Relaxed crystal structures

Mg4MnO5 (R-3m), relaxed in r2SCAN+U:
{"group": "R-3m", "cell": {"a": 3.002, "c": 37.031}, "sites": [["Mn", "3a", 0, 0, 0], ["Mg", "6c", 0, 0, 0.1993], ["Mg", "6c", 0, 0, 0.402], ["O", "3b", 0, 0, 0.5], ["O", "6c", 0, 0, 0.1013], ["O", "6c", 0, 0, 0.2967]]}

Mg4MnO5 (R-3m), relaxed in r2SCAN+U:
{"group": "R-3m", "cell": {"a": 3.001, "c": 74.066}, "sites": [["Mn", "6c", 0, 0, 0.3513], ["Mg", "6c", 0, 0, 0.0523], ["Mg", "6c", 0, 0, 0.1503], ["Mg", "6c", 0, 0, 0.2483], ["Mg", "6c", 0, 0, 0.451], ["O", "3a", 0, 0, 0], ["O", "3b", 0, 0, 0.5], ["O", "6c", 0, 0, 0.1013], ["O", "6c", 0, 0, 0.1993], ["O", "6c", 0, 0, 0.297], ["O", "6c", 0, 0, 0.402]]}
